Relaxed structures from a DFT study of the reaction CH3O3S* + H* → MeSO3H at a full inhibitor layer of methanesulfonic acid (bound by MeSO3H + OH* → CH3SO3* + H2O; 4.2 per nm²) on amorphous HfO2 with 6.7 OH per nm²

They can include metastable forms and reference structures, such as a clean host or a free molecule. Learned potentials proposed many of the starting structures, and made any amorphous part.

A slab (C4H20Hf28O70S4), relaxed in r2SCAN+rVV10 with the first 49 atoms held:
126
Lattice="11.0452 0 0 -0.3012 10.8186 0 0 0 30" pbc="T T F"
H 3.936 6.808 6
O 4.147 7.473 6.655
H 0.503 1.544 7.021
H 2.618 3.776 7.005
O 1.034 0.885 7.479
O 1.971 3.436 7.627
H 6.892 8.544 7.691
O 1.544 9.102 7.87
O 9.528 8.735 8.066
Hf 3.057 7.979 8.209
H 4.377 10.627 8.22
O 2.018 6.307 8.3
O 4.565 9.685 8.312
O 6.901 8.257 8.61
Hf -0.088 9.996 8.559
O 10.165 4.413 8.75
Hf 2.333 1.742 8.914
O 4.261 1.958 8.916
Hf 1.026 4.792 8.981
H 6.879 6.044 8.958
O 9.872 0.572 9.287
O 6.962 5.309 9.578
O 7.571 2.533 9.751
Hf 8.725 8.243 9.782
O 1.72 0.124 9.932
Hf 5.617 9.168 10.042
O 1.548 3.061 10.13
Hf 8.717 4.309 10.109
O 3.958 7.954 10.117
Hf 5.618 2.347 10.356
O 9.403 6.454 10.389
O 10.53 9.066 10.431
O 5.564 0.263 10.567
Hf 8.797 1.012 10.78
O 7.66 9.826 10.836
O 0.983 5.385 10.872
O 5.046 4.194 10.951
O 6.887 7.56 10.973
O 9.74 2.813 11.216
Hf 6.206 5.764 11.69
O 1.466 8.172 11.661
Hf 0.733 10.249 11.7
Hf -0.152 6.857 11.828
Hf 0.517 3.438 11.92
O 7.726 4.499 11.956
O 4.279 2.079 12.061
O 6.846 1.814 12.203
Hf 3.387 7.977 12.179
O 5.192 9.052 12.168
O 9.98 0.166 12.221
O 0.993 1.484 12.304
O 4.162 6.105 12.329
O 10.33 5.055 12.635
O 2.822 10.182 12.559
Hf 5.207 0.329 12.687
Hf 4.029 3.997 12.705
O 9.363 8.075 12.805
Hf 7.36 8.693 12.777
O 2.171 3.831 13.376
O 6.673 6.858 13.431
Hf 7.413 3.13 13.601
O 6.701 10.435 13.568
O 5.648 4.168 13.731
O 0.43 9.871 13.678
Hf 10.764 1.044 13.944
O 0.387 6.885 13.976
O -0.081 3.12 14.123
O 8.84 1.738 14.181
O 2.935 8.106 14.195
O 4.333 0.425 14.544
O 8.2 4.772 14.643
Hf 2.25 10.099 14.635
Hf 10.255 5.108 14.651
Hf 10.148 8.548 14.763
O 7.857 8.656 14.941
O 1.637 1.143 14.952
O 6.519 1.812 14.96
Hf 7.94 0.211 15.234
Hf 1.758 3.185 15.301
Hf 7.446 6.565 15.26
O 9.607 10.481 15.292
Hf 1.914 6.902 15.53
O 3.453 5.596 15.634
O 0.918 5.007 15.678
O 9.46 6.783 15.66
O 0.902 8.708 15.851
O 3.67 2.983 15.99
Hf 5 1.44 16.203
H 6.933 3.333 16.611
O 6.155 5.981 16.602
O 0.19 2.27 16.727
O 9.552 4.016 16.735
O 3.243 10.402 16.688
O 6.522 0.002 16.753
Hf 4.641 4.774 16.947
O 3.37 8.028 16.89
O 8.869 1.681 17.024
O 6.053 3.199 16.976
S 9.912 2.691 17.234
H 5.975 10.139 17.402
S 3.45 9.258 17.663
O 1.346 6.546 17.788
O 1.972 4.175 18.066
H 1.185 9.281 18.179
O 4.412 1.443 18.304
O 4.672 9.383 18.416
S 2.151 5.548 18.509
O 3.588 5.931 18.475
C 2.094 9.41 18.765
C 10.103 2.815 18.981
O 4.631 3.752 19.036
H 6.947 2.119 19.112
H -0.07 3.438 19.159
H 2.171 10.406 19.203
H 10.266 1.813 19.372
H 9.198 3.254 19.397
S 4.646 2.342 19.468
H 2.192 8.641 19.527
C 6.298 1.98 19.975
C 1.686 5.631 20.203
H 6.315 0.944 20.31
H 0.609 5.49 20.269
O 3.752 2.064 20.556
H 1.967 6.604 20.601
H 2.224 4.833 20.713
H 6.559 2.654 20.789
